Relaxed structures: P63/mmc Ti2AlN(0001) on 4H SiC(0001)B

4 cells of Ti2AlN(0001) on 4 of SiC(0001)B, with [2-1-10] along [11-20]; the film is strained by +3.3% and +3.3% in the plane and −1.7% along its normal. The learned potential PET-MAD placed the film on the substrate, for up to three pairs of terminations. DFT then relaxed up to 6 Å on each side of the interface, with the rest of the substrate held and the rest of the film rigid, and the same atoms of each slab alone.

The interface (8 Al, 40 C, 8 N, 40 Si and 16 Ti atoms), relaxed in r2SCAN+rVV10:
112
Lattice="6.1479 0 0 3.074 5.3243 0 0 0 50.4" pbc="T T F"
C 7.685 4.431 6.667
Si 4.61 0.685 7.779
Si 2.901 3.646 7.778
Si 6.318 3.648 7.782
C 4.608 2.66 8.136
Si 1.534 0.886 8.356
C 0.013 0.008 8.617
C 3.054 0.009 8.618
C 1.534 2.643 8.619
Si 4.61 2.663 10.304
Si 7.682 2.668 10.491
Si 6.152 5.321 10.492
Si 9.212 5.32 10.492
C 3.091 1.785 11.043
C 6.128 1.784 11.042
C 4.608 4.417 11.042
C 7.682 4.436 11.079
Si 3.074 1.775 12.954
Si 6.148 1.775 12.954
Si 4.611 4.437 12.954
Si 7.685 4.437 12.954
C 0 0 13.585
C 3.074 0 13.585
C 1.537 2.662 13.585
C 4.611 2.662 13.585
Si 0 0 15.47
Si 3.074 0 15.47
Si 1.537 2.662 15.47
Si 4.611 2.662 15.47
C 1.537 0.887 16.093
C 4.611 0.887 16.093
C 3.074 3.549 16.093
C 6.148 3.549 16.093
Si 1.537 0.887 17.985
Si 4.611 0.887 17.985
Si 3.074 3.549 17.985
Si 6.148 3.549 17.985
C 0 0 18.616
C 3.074 0 18.616
C 1.537 2.662 18.616
C 4.611 2.662 18.616
Si 0 0 20.502
Si 3.074 0 20.502
Si 1.537 2.662 20.502
Si 4.611 2.662 20.502
C 3.074 1.775 21.125
C 6.148 1.775 21.125
C 4.611 4.437 21.125
C 7.685 4.437 21.125
Si 3.074 1.775 23.017
Si 6.148 1.775 23.017
Si 4.611 4.437 23.017
Si 7.685 4.437 23.017
C 0 0 23.647
C 3.074 0 23.647
C 1.537 2.662 23.647
C 4.611 2.662 23.647
Si 0 0 25.533
Si 3.074 0 25.533
Si 1.537 2.662 25.533
Si 4.611 2.662 25.533
C 1.537 0.887 26.174
C 4.611 0.886 26.155
C 3.073 3.55 26.154
C 6.149 3.55 26.154
Si 4.611 0.88 28.041
Si 3.068 3.553 28.041
Si 6.155 3.553 28.041
Si 1.537 0.887 28.081
C 4.611 2.662 28.651
C 7.685 2.677 28.684
C 6.161 5.316 28.684
C 9.208 5.316 28.686
Si 4.613 2.662 30.504
Si 7.689 2.723 30.582
Si 6.203 5.296 30.582
Si 9.164 5.29 30.585
C 3.074 1.774 31.18
C 6.153 1.774 31.178
C 4.614 4.441 31.178
Ti 4.609 0.868 32.586
Ti 3.056 3.557 32.586
Ti 6.159 3.555 32.589
Ti 1.535 0.886 32.687
N 4.61 2.661 33.789
N 7.685 2.67 33.802
N 6.155 5.32 33.801
N 9.213 5.319 33.803
Ti 3.077 1.776 34.897
Ti 6.151 1.777 34.897
Ti 4.615 4.438 34.896
Ti 7.687 4.438 34.889
Al 1.543 0.89 37.104
Al 4.617 0.89 37.104
Al 3.08 3.552 37.104
Al 6.154 3.552 37.104
Ti 3.078 1.777 39.286
Ti 6.152 1.777 39.286
Ti 4.615 4.439 39.286
Ti 7.689 4.439 39.286
N 0.004 0.004 40.403
N 3.078 0.004 40.403
N 1.541 2.666 40.403
N 4.615 2.666 40.403
Ti 1.542 0.889 41.542
Ti 4.616 0.889 41.542
Ti 3.079 3.551 41.542
Ti 6.153 3.551 41.542
Al 3.083 1.774 43.741
Al 6.157 1.774 43.741
Al 4.62 4.437 43.741
Al 7.694 4.437 43.741

The strained slab of P63/mmc Ti2AlN(0001) alone (8 Al, 8 N and 16 Ti atoms), relaxed in r2SCAN+rVV10:
32
Lattice="6.1479 0 0 3.074 5.3243 0 0 0 25.6" pbc="T T F"
Ti 1.54 0.885 7.25
Ti 4.614 0.885 7.25
Ti 3.077 3.547 7.25
Ti 6.151 3.547 7.25
N 1.536 2.658 8.334
N 4.61 2.658 8.334
N 3.073 5.32 8.334
N 6.147 5.32 8.334
Ti 3.071 1.77 9.468
Ti 6.145 1.77 9.468
Ti 4.608 4.432 9.468
Ti 7.682 4.432 9.468
Al 1.539 0.885 11.685
Al 4.613 0.885 11.685
Al 3.076 3.547 11.685
Al 6.15 3.547 11.685
Ti 3.074 1.772 13.867
Ti 6.148 1.772 13.867
Ti 4.611 4.434 13.867
Ti 7.685 4.434 13.867
N 1.537 2.66 14.983
N 4.611 2.66 14.983
N 3.074 5.322 14.983
N 6.148 5.322 14.983
Ti 1.538 0.883 16.123
Ti 4.612 0.883 16.123
Ti 3.075 3.546 16.123
Ti 6.149 3.546 16.123
Al 3.079 1.769 18.321
Al 6.153 1.769 18.321
Al 4.616 4.431 18.321
Al 7.69 4.431 18.321
